Relaxed structures from a DFT study of these cases:
- Sn on Ga's site with added H near the interface of amorphous Al2O3 on amorphous InGaZnO4
- Sn on Ga's site near the interface of amorphous Al2O3 on amorphous InGaZnO4

They can include metastable forms and reference structures, such as a clean host or a free molecule. Learned potentials proposed many of the starting structures, and made any amorphous part.

A periodic cell (Al52Ga19HIn20O158SnZn20, charge +2), relaxed in r2SCAN:
271
Lattice="11 0 0 0 11 0 0 0 25.6374" pbc="T T T"
Ga 8.309 3.749 0.336
O 7.58 9.458 0.286
O 0.271 9.916 0.268
In 2.578 3.941 0.514
Zn 6.981 0.264 0.551
Zn 3.535 0.569 0.586
O 5.687 7.249 0.81
Ga 5.698 5.307 1.075
O 8.977 5.322 1.13
In 9.43 9.052 1.1
O 5.876 3.204 1.184
In 10.958 6.12 1.153
In 3.514 7.467 1.153
O 1.367 7.726 1.181
O 3.851 5.366 1.383
O 3.385 9.803 1.461
O 3.132 2.18 1.624
O 9.095 2.631 1.615
Zn 0.007 2.871 1.677
O 0.449 0.944 1.783
Zn 1.511 9.669 1.822
O 0.949 4.464 2.205
O 5.986 0.25 2.312
Ga 5.902 2.09 2.57
O 9.77 7.508 2.591
O 8.899 10.498 2.591
O 6.393 5.517 2.867
Zn 8.533 5.804 2.991
Ga 10.466 0.246 3.156
In 4.521 9.931 3.184
O 4.157 7.799 3.263
Ga 2.95 1.967 3.416
Zn 8.917 2.813 3.521
O 0.564 9.702 3.571
O 1.251 6.686 3.817
O 7.216 2.025 3.858
O 4.686 2.605 3.9
Zn 4.991 4.63 3.971
Ga 1.431 4.807 3.981
Ga 10.928 7.928 3.981
O 3.164 0.26 4.075
In 6.099 7.288 4.104
In 7.486 10.875 4.206
O 1.696 2.879 4.315
O 9.354 4.497 4.263
O 10.127 1.405 4.55
O 6.011 9.374 4.553
O 3.25 5.107 4.659
Zn 2.961 7.107 4.695
O 7.975 6.882 4.917
Zn 1.867 10.253 4.978
Ga 5.821 2.357 5.531
O 6.182 4.19 5.518
O 8.842 9.958 5.542
Zn 0.237 2.778 5.672
O 0.84 4.697 5.843
O 10.784 7.97 5.824
In 8.208 4.94 5.9
O 5.12 6.715 5.928
O 2.662 8.688 5.879
O 6.897 0.961 6.066
In 2.848 4.034 6.472
In 9.803 0.445 6.555
O 4.246 2.306 6.62
In 8.724 8.151 6.61
In 4.722 8.513 6.746
O 0.895 10.75 6.659
Zn 0.11 6.13 6.824
Zn 2.856 0.891 7.156
O 1.628 2.466 7.242
O 9.901 2.478 7.169
O 4.446 10.508 7.232
Zn 5.676 5.306 7.294
O 9.255 6.19 7.351
Sn 1.056 8.814 7.361
O 6.92 8.729 7.621
O 7.449 4.269 7.751
O 1.593 6.94 7.767
In 6.592 10.865 7.788
O 4.098 4.451 8.119
O 8.652 0.305 8.369
O 10.229 8.777 8.372
In 8.181 2.499 8.548
Ga 4.485 2.606 8.595
H 0.532 0.373 8.674
O 6.157 1.823 8.705
In 0.35 2.985 8.84
O 4.366 8.239 8.851
Zn 8.377 5.465 9.031
O 2.087 9.541 9.049
O 3.432 1.003 9.145
Ga 4.015 10.092 9.07
O 6.098 6.034 9.185
O 0.341 0.846 9.503
Zn 2.327 7.417 9.504
O 9.535 3.783 9.674
In 6.383 8.103 9.651
O 5.828 10.285 9.805
O 1.691 3.947 10.04
Ga 10.069 7.874 10.012
Ga 4.784 5.204 10.181
O 8.352 7.078 10.19
In 9.489 0.116 10.381
O 4.561 3.35 10.407
Zn 2.1 0.027 10.497
O 0.536 6.924 10.487
Zn 6.127 1.202 10.596
O 8.035 1.63 10.603
O 3.371 6.36 10.676
Ga 2.888 3.075 11.208
O 9.797 9.285 11.223
O 2.198 1.489 11.707
In 1.096 5.296 11.659
O 3.149 9.698 11.671
In 9.181 2.939 11.751
O 5.554 5.792 11.957
Zn 7.616 6.328 11.996
Ga 4.343 7.25 11.995
O 5.761 8.48 12.007
O 10.156 0.947 12.239
O 5.253 1.174 12.258
O 0.038 3.528 12.372
Zn 4.883 10.304 12.406
O 8.231 4.618 12.476
O 2.802 4.293 12.576
Ga 0.85 1.325 12.909
Ga 9.793 8.959 13.052
O 8.256 7.834 13.182
Ga 2.23 9.169 13.229
Zn 4.423 4.737 13.418
O 3.257 7.496 13.39
O 0.516 8.293 13.401
O 0.329 5.633 13.606
Ga 6.056 1.927 13.689
O 7.928 2.147 13.712
Ga 6.651 8.486 13.796
O 1.433 10.795 13.816
O 5.949 3.742 13.973
Al 7.75 4.097 14.093
O 6.228 10.238 14.084
Al 10.98 3.989 14.169
O 0.505 2.238 14.449
O 9.482 10.018 14.527
Al 0.566 6.992 14.617
In 9.392 1.118 14.89
O 9.351 3.821 14.96
O 7.417 5.642 15.025
O 3.044 9.284 15.039
O 4.119 5.722 15.23
O 5.683 7.658 15.223
Al 3.605 7.562 15.26
O 5.372 1.473 15.389
Al 1.865 10.492 15.549
O 1.962 6.77 15.61
O 10.161 7.291 15.62
O 3.052 3.381 15.729
Al 6.197 10.944 15.713
Al 5.786 5.775 15.831
O 0.714 4.27 15.907
Al 2.457 5.054 16
Al 9.779 9.04 16.028
Al 1.342 2.525 16.102
Al 8.599 6.534 16.063
O 7.849 0.332 16.262
O 2.192 1.013 16.287
O 8.131 8.307 16.316
O 0.411 9.742 16.34
Al 4.58 2.779 16.38
O 10.454 1.915 16.651
O 5.686 4.167 16.749
Al 9.655 3.567 16.772
O 5.496 9.777 16.811
Al 6.483 8.263 16.959
O 8.862 5.188 17.221
O 3.903 7.692 17.25
O 7.974 2.852 17.315
O 6.614 6.438 17.376
Al 7.188 4.393 17.662
O 2.703 10.208 17.715
Al 7.86 1.177 17.826
O 2.472 5.241 17.781
O 4.264 1.976 17.906
Al 4.143 9.331 17.851
O 1.516 2.636 18.037
Al 2.604 1.082 18.134
Al 0.954 9.637 18.051
Al 2.69 6.897 18.311
O 10.288 3.578 18.526
O 1.341 7.992 18.514
O 10.158 9.145 18.549
Al 10.841 1.828 18.646
O 6.432 0.555 18.651
Al 1.145 4.347 18.66
O 6.721 8.538 18.731
O 0.837 0.25 18.826
O 9.27 0.864 18.826
O 0.107 5.797 18.892
Al 9.437 5.11 19.231
Al 7.18 6.834 19.186
O 8.923 6.889 19.337
Al 10.681 7.494 19.268
O 7.421 4.812 19.362
Al 5.08 1.565 19.467
O 4.518 9.375 19.642
Al 9.445 10.327 19.671
Al 6.345 10.007 19.808
O 3.308 0.948 19.881
O 3.415 6.769 19.927
O 1.875 4.272 20.345
O 0.429 1.956 20.441
O 5.913 6.441 20.382
O 5.957 2.851 20.458
O 7.959 10.191 20.526
Al 0.943 0.231 20.713
Al 6.124 4.673 20.816
Al 4.798 7.807 20.751
O 5.534 0.402 20.885
O 2.06 9.796 20.87
Al 3.735 10.54 20.933
O 9.749 4.763 20.952
O 0.096 7.524 21
Al 2.923 5.519 21.07
O 10.422 10.386 21.092
Al 1.281 3.03 21.48
O 6.149 8.825 21.49
O 4.357 4.637 21.674
Al 6.576 1.7 21.822
Al 0.025 5.834 21.82
Al 1.648 8.203 21.788
O 3.582 8.2 22.049
O 1.785 6.297 22.171
Al 7.566 9.634 22.151
O 8.253 2.377 22.256
O 7.174 4.892 22.325
Al 8.867 4.232 22.403
O 0.965 0.513 22.527
O 2.679 2.492 22.513
O 0.398 3.984 22.645
O 3.841 10.946 22.758
Al 4.126 3.412 22.935
Al 10.591 10.261 22.876
O 6.963 0.123 23.017
O 9.035 9.095 23.013
O 5.604 2.453 23.134
O 9.76 5.972 23.106
Al 2.442 0.878 23.289
O 0.754 8.887 23.296
Al 6.581 5.774 23.745
Al 4.117 7.899 23.682
Al 5.326 10.816 23.724
O 5.02 6.443 23.761
Al 9.253 7.487 23.793
Al 8.713 1.753 23.863
O 9.986 0.544 24.207
O 9.31 3.561 24.232
Al 0.103 3.928 24.344
O 7.565 7.178 24.261
O 5.335 9.128 24.292
O 4.059 3.493 24.712
O 2.799 8.012 24.811
O 2.11 0.538 24.945
Al 5.713 2.656 25.018
Al 1.032 8.402 25.025
O 6.702 4.627 25.138
O 5.204 0.819 25.208
O 7.507 1.964 25.174
O 1.012 5.14 25.225
O 10.265 7.662 25.253
Al 6.521 8.223 25.259
O 0.573 2.577 25.383
Al 0.419 0.744 25.514

A periodic cell (Al52Ga19HIn20O158SnZn20, charge +1, net moment 1 μB), relaxed in r2SCAN:
271
Lattice="11 0 0 0 11 0 0 0 25.6374" pbc="T T T"
O 0.286 9.901 0.248
Ga 8.292 3.758 0.296
O 7.609 9.472 0.258
Zn 6.966 0.276 0.47
In 2.586 3.932 0.509
Zn 3.59 0.542 0.573
O 5.681 7.247 0.747
Ga 5.702 5.314 1.055
O 8.968 5.335 1.065
In 10.956 6.109 1.129
In 9.44 9.056 1.125
O 5.902 3.24 1.157
In 3.527 7.489 1.166
O 1.373 7.711 1.165
O 3.852 5.375 1.373
O 3.411 9.777 1.456
O 3.118 2.161 1.592
O 9.062 2.635 1.566
Zn 10.973 2.831 1.643
O 0.461 0.919 1.751
Zn 1.538 9.664 1.815
O 5.846 0.332 2.072
O 0.924 4.422 2.177
Ga 5.92 2.09 2.533
O 9.786 7.478 2.578
O 8.959 10.415 2.699
O 6.387 5.575 2.849
Zn 8.491 5.811 2.923
In 4.643 9.971 3.146
Ga 10.527 0.234 3.172
O 4.193 7.842 3.289
Ga 2.966 1.91 3.384
Zn 8.892 2.813 3.483
O 0.628 9.678 3.587
O 4.682 2.604 3.849
O 1.276 6.669 3.811
O 7.198 1.967 3.851
Zn 4.977 4.646 3.912
Ga 1.399 4.775 3.935
Ga 10.954 7.908 3.963
O 3.208 0.208 4.068
In 6.116 7.363 4.143
O 9.228 4.529 4.215
O 1.754 2.822 4.348
O 10.067 1.454 4.432
O 6.223 9.466 4.411
In 7.748 10.954 4.46
O 3.221 5.08 4.598
Zn 3.014 7.061 4.698
O 7.969 6.947 4.955
Zn 1.964 10.142 4.997
Ga 5.776 2.344 5.486
O 6.101 4.184 5.487
Zn 0.11 2.628 5.626
O 0.7 4.576 5.721
O 10.787 7.926 5.816
In 8.104 4.973 5.866
O 9.015 10.11 5.899
O 5.109 6.734 5.955
O 2.702 8.566 5.97
O 6.826 0.995 6.137
In 2.749 3.866 6.291
O 4.189 2.239 6.579
Zn 10.962 6.031 6.63
In 8.696 8.184 6.624
O 1.106 10.611 6.75
In 4.689 8.417 6.985
Zn 2.82 0.818 7.111
O 1.525 2.406 7.233
O 9.795 2.377 7.186
In 10.09 0.245 7.295
Zn 5.575 5.264 7.301
O 9.188 6.223 7.353
Sn 1.109 8.631 7.377
O 4.395 10.447 7.37
O 1.514 6.7 7.649
O 7.368 4.289 7.714
O 6.881 8.753 7.685
In 6.505 10.898 7.847
O 3.892 4.465 7.987
O 10.315 8.818 8.4
In 8.093 2.513 8.527
Ga 4.388 2.682 8.529
O 8.446 0.26 8.627
O 6.056 1.907 8.724
In 0.216 3.042 8.778
Zn 8.286 5.518 9.008
O 3.364 1.066 9.117
O 4.413 8.326 9.082
Zn 2.109 5.956 9.236
O 6.091 6.037 9.2
O 2.043 9.604 9.229
Ga 4.04 10.175 9.276
O 10.934 0.974 9.382
O 9.433 3.886 9.628
In 6.443 8.158 9.736
Zn 1.678 0.508 9.962
O 1.618 4.102 9.968
H 2.083 8.959 9.96
O 5.789 10.441 9.985
Ga 10.077 7.933 10.061
O 8.354 7.149 10.219
O 4.486 3.422 10.377
Ga 4.901 5.258 10.364
O 0.482 6.841 10.445
In 9.355 0.221 10.606
Zn 6.026 1.423 10.64
O 3.355 6.311 10.631
O 7.946 1.795 10.706
Ga 2.807 3.163 11.186
O 9.873 9.345 11.311
O 2.041 1.544 11.533
In 9.165 3.127 11.686
O 3.343 9.375 11.695
In 1.065 5.431 11.837
Ga 4.19 7.533 11.823
O 5.511 5.952 12.01
Zn 7.585 6.415 12.027
O 5.872 8.49 11.992
O 5.103 1.257 12.289
Zn 5.034 10.338 12.296
O 10.99 3.658 12.353
O 10.069 1.04 12.512
O 8.151 4.692 12.498
O 2.749 4.32 12.593
Ga 0.885 1.297 12.926
Ga 9.82 8.961 13.145
O 8.294 7.842 13.249
Ga 2.284 9.101 13.24
Zn 4.356 4.965 13.396
O 3.266 7.359 13.4
O 0.547 8.271 13.458
Ga 5.905 2.049 13.698
O 7.765 2.207 13.745
O 0.331 5.66 13.767
Ga 6.659 8.486 13.8
O 1.541 10.779 13.756
O 5.852 3.865 13.997
Al 7.711 4.092 14.097
O 6.247 10.247 14.054
Al 0.005 3.982 14.186
O 0.782 2.372 14.373
O 9.527 10.014 14.621
In 9.288 1.13 14.786
Al 0.568 7.039 14.753
O 9.366 3.738 14.906
O 3.091 9.253 15.02
O 7.455 5.624 15.056
O 5.689 7.637 15.212
O 4.115 5.717 15.305
Al 3.64 7.535 15.264
O 5.317 1.487 15.391
Al 1.922 10.486 15.511
O 1.984 6.786 15.7
Al 6.177 10.963 15.671
O 3.046 3.401 15.777
Al 5.809 5.73 15.819
O 10.175 7.316 15.758
O 0.667 4.257 16.013
Al 1.38 2.509 16.087
Al 2.454 5.057 16.051
Al 8.586 6.558 16.117
O 7.819 0.347 16.226
Al 9.798 9.071 16.183
O 2.243 0.996 16.272
O 8.114 8.331 16.316
O 0.506 9.713 16.306
Al 4.576 2.794 16.4
O 10.495 1.878 16.546
Al 9.735 3.556 16.722
O 5.713 4.148 16.77
O 5.5 9.787 16.778
Al 6.467 8.26 16.93
O 8.897 5.159 17.206
O 8.022 2.834 17.285
O 3.947 7.694 17.27
O 6.656 6.432 17.352
Al 7.236 4.36 17.643
O 2.753 10.209 17.728
Al 7.865 1.168 17.791
O 2.502 5.229 17.822
O 4.276 1.98 17.918
Al 4.188 9.332 17.858
O 1.53 2.599 18.031
Al 1.022 9.632 18.01
Al 2.634 1.074 18.125
Al 2.714 6.9 18.306
O 10.134 9.137 18.396
O 10.308 3.541 18.505
O 1.351 7.988 18.503
O 6.446 0.548 18.636
Al 10.86 1.801 18.616
Al 1.143 4.323 18.634
O 6.703 8.532 18.706
O 0.841 0.219 18.803
O 9.289 0.838 18.768
O 0.11 5.779 18.844
Al 9.445 5.094 19.189
Al 7.185 6.829 19.154
Al 10.693 7.473 19.21
O 7.444 4.805 19.339
O 8.933 6.891 19.283
Al 5.099 1.558 19.462
O 4.536 9.373 19.646
Al 9.466 10.302 19.609
Al 6.359 10.001 19.794
O 3.316 0.938 19.877
O 3.421 6.777 19.927
O 1.861 4.262 20.328
O 0.435 1.931 20.419
O 5.981 2.849 20.426
O 5.924 6.434 20.352
O 7.987 10.162 20.482
Al 0.958 0.21 20.685
Al 6.136 4.667 20.79
Al 4.814 7.798 20.753
O 2.068 9.775 20.833
O 5.557 0.401 20.871
O 9.759 4.767 20.916
O 0.106 7.519 20.944
Al 3.737 10.522 20.916
Al 2.921 5.506 21.042
O 10.442 10.345 21.037
Al 1.275 3.015 21.46
O 6.172 8.819 21.472
O 4.356 4.622 21.627
Al 6.596 1.71 21.8
Al 0.026 5.837 21.784
Al 1.658 8.193 21.759
O 3.59 8.213 22.036
O 1.785 6.292 22.141
Al 7.59 9.632 22.121
O 8.275 2.375 22.22
O 7.192 4.896 22.288
Al 8.885 4.236 22.376
O 0.978 0.488 22.496
O 2.675 2.488 22.496
O 0.388 3.973 22.619
O 3.842 10.939 22.718
Al 10.601 10.243 22.843
Al 4.123 3.416 22.909
O 6.981 0.122 22.978
O 9.053 9.09 22.98
O 5.617 2.487 23.086
O 9.765 5.982 23.068
Al 2.45 0.869 23.273
O 0.76 8.868 23.268
Al 6.588 5.784 23.704
O 5.024 6.441 23.671
Al 4.124 7.898 23.67
Al 5.334 10.812 23.67
Al 8.735 1.756 23.833
Al 9.264 7.488 23.78
O 9.998 0.533 24.167
O 9.317 3.565 24.197
O 7.569 7.188 24.227
Al 0.111 3.91 24.325
O 5.35 9.133 24.262
O 4.06 3.512 24.682
O 2.807 8.004 24.797
O 2.134 0.522 24.927
Al 5.717 2.678 24.976
Al 1.04 8.392 25.012
O 5.187 0.852 25.104
O 7.505 1.973 25.115
O 6.697 4.634 25.085
O 1.018 5.121 25.206
O 10.27 7.661 25.238
Al 6.543 8.24 25.237
O 0.568 2.552 25.351
Al 0.443 0.722 25.495

A periodic cell (Al52Ga19HIn20O158SnZn20, charge +2), relaxed in r2SCAN:
271
Lattice="11 0 0 0 11 0 0 0 25.6374" pbc="T T T"
Ga 8.307 3.744 0.297
O 7.614 9.456 0.278
O 0.28 9.899 0.269
Zn 6.974 0.26 0.469
In 2.599 3.933 0.502
Zn 3.576 0.544 0.561
O 5.699 7.25 0.781
Ga 5.715 5.314 1.052
O 8.985 5.323 1.073
In 10.964 6.11 1.117
In 9.443 9.045 1.134
O 5.904 3.234 1.168
In 3.537 7.484 1.152
O 1.382 7.709 1.173
O 3.866 5.372 1.382
O 3.414 9.784 1.459
O 3.119 2.159 1.592
O 9.068 2.638 1.597
Zn 10.982 2.837 1.648
O 0.461 0.921 1.772
Zn 1.541 9.662 1.812
O 5.915 0.308 2.123
O 0.921 4.436 2.187
Ga 5.94 2.082 2.535
O 9.781 7.467 2.607
O 8.96 10.406 2.723
O 6.414 5.569 2.86
Zn 8.519 5.771 2.924
In 4.649 9.97 3.133
Ga 10.522 0.238 3.187
O 4.205 7.847 3.285
Ga 2.968 1.914 3.381
Zn 8.902 2.811 3.51
O 0.619 9.67 3.583
O 4.691 2.596 3.846
O 1.294 6.692 3.824
O 7.207 1.973 3.868
Zn 5.004 4.629 3.909
Ga 1.427 4.803 3.926
Ga 10.956 7.91 3.979
O 3.216 0.209 4.065
In 6.133 7.348 4.125
O 1.76 2.846 4.342
O 9.244 4.526 4.259
In 7.713 10.933 4.439
O 10.081 1.447 4.473
O 6.184 9.445 4.461
O 3.247 5.081 4.576
Zn 3.041 7.064 4.678
O 7.953 6.954 5.021
Zn 1.972 10.122 4.956
Ga 5.785 2.332 5.48
O 6.119 4.173 5.502
Zn 0.109 2.691 5.616
O 0.765 4.644 5.745
O 10.816 7.929 5.849
In 8.107 4.974 5.901
O 5.072 6.742 5.925
O 8.992 10.094 5.884
O 2.652 8.545 6.002
O 6.826 0.976 6.129
In 2.774 3.829 6.25
O 4.181 2.207 6.548
O 1.035 10.681 6.632
Zn 10.998 6.065 6.659
In 8.699 8.189 6.673
In 4.714 8.467 6.898
Zn 2.757 0.84 7.075
In 10.023 0.349 7.198
O 1.483 2.415 7.177
O 9.75 2.47 7.164
Zn 5.559 5.294 7.314
O 4.393 10.471 7.295
O 9.228 6.214 7.367
Sn 1.071 8.771 7.382
O 6.847 8.747 7.709
O 7.341 4.358 7.767
O 3.899 4.45 7.923
H 2.294 6.429 7.91
In 6.486 10.904 7.854
O 1.405 6.814 7.961
O 10.258 8.802 8.376
In 8.065 2.551 8.545
Ga 4.364 2.68 8.495
O 8.422 0.296 8.589
O 6.037 1.896 8.7
In 0.227 3.046 8.782
Zn 8.337 5.517 9.032
O 4.263 8.307 8.98
O 3.31 1.075 9.062
O 1.992 9.612 9.092
O 5.912 6.069 9.214
Ga 3.938 10.184 9.162
O 10.898 0.961 9.291
O 9.43 3.889 9.627
In 6.3 8.125 9.73
Zn 1.608 0.408 9.918
O 1.628 3.923 9.992
O 5.677 10.389 9.954
Zn 2.218 7.938 10.123
Ga 9.989 7.974 10.064
O 8.287 7.139 10.18
O 4.461 3.392 10.321
Ga 4.679 5.262 10.323
In 9.345 0.262 10.571
Zn 5.982 1.452 10.62
O 0.474 7.1 10.643
O 7.913 1.809 10.689
O 3.2 6.394 10.756
Ga 2.8 2.99 11.148
O 9.74 9.379 11.285
O 2.05 1.362 11.516
In 1.19 5.353 11.626
In 9.15 3.116 11.704
O 3.27 9.244 11.675
O 5.436 5.859 11.996
Zn 7.513 6.391 12.017
Ga 4.252 7.394 12.032
O 5.857 8.442 12.004
Zn 5.004 10.284 12.21
O 5.109 1.202 12.273
O 10.976 3.687 12.283
O 10.082 1.04 12.465
O 2.811 4.189 12.515
O 8.098 4.678 12.47
Ga 0.893 1.243 12.93
Ga 9.808 8.932 13.102
O 8.278 7.813 13.22
Ga 2.274 9.096 13.286
O 0.534 8.286 13.447
Zn 4.321 4.795 13.462
O 3.228 7.354 13.506
Ga 5.933 1.978 13.694
O 7.796 2.186 13.732
O 0.574 5.625 13.658
Ga 6.687 8.494 13.84
O 1.535 10.76 13.811
O 5.865 3.792 13.998
O 6.239 10.243 14.048
Al 0.05 4.005 14.1
Al 7.708 4.083 14.089
O 0.825 2.4 14.313
O 9.505 10 14.563
Al 0.618 6.994 14.679
In 9.289 1.111 14.796
O 9.398 3.804 14.843
O 7.427 5.612 15.043
O 3.104 9.256 15.056
O 5.699 7.638 15.229
O 4.113 5.707 15.315
Al 3.628 7.531 15.329
O 5.317 1.465 15.39
O 10.173 7.275 15.629
Al 1.932 10.468 15.574
Al 6.169 10.944 15.679
O 3.051 3.405 15.761
Al 5.801 5.74 15.848
O 1.964 6.793 15.751
O 0.659 4.259 15.993
Al 1.378 2.512 16.051
Al 2.439 5.056 16.058
Al 8.603 6.529 16.065
Al 9.81 9.03 16.076
O 7.819 0.322 16.22
O 2.239 1.008 16.271
O 8.141 8.305 16.301
O 0.472 9.701 16.322
Al 4.579 2.789 16.394
O 10.498 1.884 16.48
Al 9.773 3.581 16.672
O 5.719 4.141 16.772
O 5.507 9.771 16.797
Al 6.497 8.257 16.949
O 8.043 2.826 17.233
O 8.906 5.162 17.185
O 3.945 7.68 17.282
O 6.653 6.433 17.365
Al 7.255 4.342 17.63
O 2.727 10.192 17.691
Al 7.877 1.168 17.775
O 2.506 5.211 17.829
O 4.272 1.974 17.912
Al 4.172 9.325 17.855
O 1.52 2.598 18.022
Al 0.985 9.613 18.035
Al 2.624 1.074 18.119
Al 2.707 6.884 18.315
O 10.306 3.536 18.483
O 1.359 7.978 18.529
O 10.159 9.12 18.477
O 6.458 0.558 18.635
Al 10.866 1.805 18.629
Al 1.151 4.314 18.646
O 6.739 8.533 18.718
O 0.851 0.22 18.807
O 9.301 0.835 18.754
O 0.12 5.769 18.868
Al 9.454 5.079 19.196
Al 7.199 6.819 19.157
Al 10.695 7.466 19.243
O 7.457 4.781 19.331
O 8.942 6.868 19.305
Al 5.1 1.556 19.456
O 4.541 9.368 19.638
Al 9.466 10.307 19.625
Al 6.367 10.004 19.79
O 3.319 0.926 19.869
O 3.433 6.764 19.93
O 1.877 4.25 20.338
O 0.439 1.932 20.423
O 5.977 2.843 20.434
O 5.939 6.426 20.355
O 7.985 10.187 20.498
Al 0.962 0.208 20.69
Al 4.822 7.79 20.746
Al 6.146 4.659 20.787
O 2.073 9.773 20.848
O 5.556 0.395 20.871
O 9.77 4.748 20.925
Al 3.745 10.518 20.916
O 0.108 7.509 20.976
Al 2.933 5.499 21.051
O 10.441 10.358 21.054
Al 1.286 3.007 21.468
O 6.175 8.814 21.476
O 4.371 4.624 21.647
Al 6.597 1.701 21.798
Al 0.038 5.821 21.796
Al 1.665 8.184 21.767
O 3.601 8.2 22.038
Al 7.593 9.628 22.125
O 8.276 2.368 22.227
O 1.797 6.282 22.153
O 7.197 4.887 22.296
Al 8.887 4.223 22.378
O 0.978 0.493 22.504
O 2.687 2.478 22.505
O 0.402 3.963 22.63
O 3.849 10.931 22.728
Al 10.605 10.242 22.848
Al 4.135 3.406 22.912
O 6.988 0.119 22.992
O 9.056 9.085 22.989
O 5.624 2.467 23.1
O 9.776 5.965 23.085
Al 2.453 0.86 23.274
O 0.766 8.87 23.28
Al 6.598 5.776 23.709
O 5.037 6.443 23.725
Al 4.133 7.899 23.672
Al 5.341 10.81 23.678
Al 8.73 1.74 23.835
Al 9.273 7.48 23.779
O 10 0.528 24.184
O 9.322 3.55 24.209
O 7.581 7.177 24.239
Al 0.116 3.904 24.329
O 5.357 9.131 24.277
O 4.073 3.503 24.69
O 2.814 8.01 24.803
O 2.125 0.512 24.93
Al 5.725 2.668 24.984
Al 1.045 8.395 25.015
O 5.198 0.838 25.131
O 7.514 1.966 25.134
O 6.711 4.63 25.1
O 1.031 5.113 25.211
O 10.275 7.657 25.248
Al 6.548 8.227 25.241
O 0.572 2.551 25.369
Al 0.436 0.721 25.499
